Relaxed structures from a DFT study of anatase TiO2 with 4 In for Ti and 4 Sb for Ti in 8 formula units; lowest arrangement found, stress-free

They can include metastable forms, forms that only their symmetry keeps from distorting, and reference structures, such as a clean host or a free molecule. Many lattices were held, and may come from another functional. Learned potentials proposed many of the starting structures, and made any amorphous part.

A crystal, started in the anatase structure (InSbO4), loosely relaxed in PBEsol with the lattice free:
{"group": "P2/c", "cell": {"a": 5.723, "b": 5.736, "c": 5.775, "beta": 118.59}, "sites": [["In", "2f", 0.5, 0.1226, 0.75], ["O", "4g", 0.192, 0.3836, 0.6552], ["O", "4g", 0.2828, 0.1392, 0.3325], ["Sb", "2e", 0, 0.3697, 0.25]]}

A crystal, started in the anatase structure (InSbO4), loosely relaxed in PBEsol with the lattice free:
{"group": "P4_122", "cell": {"a": 5.73, "c": 10.143}, "sites": [["In", "4a", 0, 0.2426, 0], ["O", "8d", 0.0155, 0.2599, 0.2086], ["O", "8d", 0.2627, 0.4959, 0.4527], ["Sb", "4b", 0.249, 0.5, 0.25]]}

A crystal, started in the anatase structure (InSbO4), relaxed in PBEsol with the lattice free:
{"group": "I-4m2", "cell": {"a": 3.972, "c": 10.585}, "sites": [["In", "2d", 0, 0.5, 0.75], ["O", "4e", 0, 0, 0.1859], ["O", "4f", 0, 0.5, 0.5339], ["Sb", "2a", 0, 0, 0]]}

A crystal, started in the anatase structure (InSbO4), relaxed in r2SCAN+rVV10 with the lattice free:
{"group": "I-4m2", "cell": {"a": 3.95, "c": 10.549}, "sites": [["In", "2d", 0, 0.5, 0.75], ["O", "4e", 0, 0, 0.1856], ["O", "4f", 0, 0.5, 0.5316], ["Sb", "2a", 0, 0, 0]]}

A crystal, started in the anatase structure (InSbO4), relaxed in LDA with the lattice free:
{"group": "I-4m2", "cell": {"a": 3.935, "c": 10.509}, "sites": [["In", "2d", 0, 0.5, 0.75], ["O", "4e", 0, 0, 0.1861], ["O", "4f", 0, 0.5, 0.5337], ["Sb", "2a", 0, 0, 0]]}
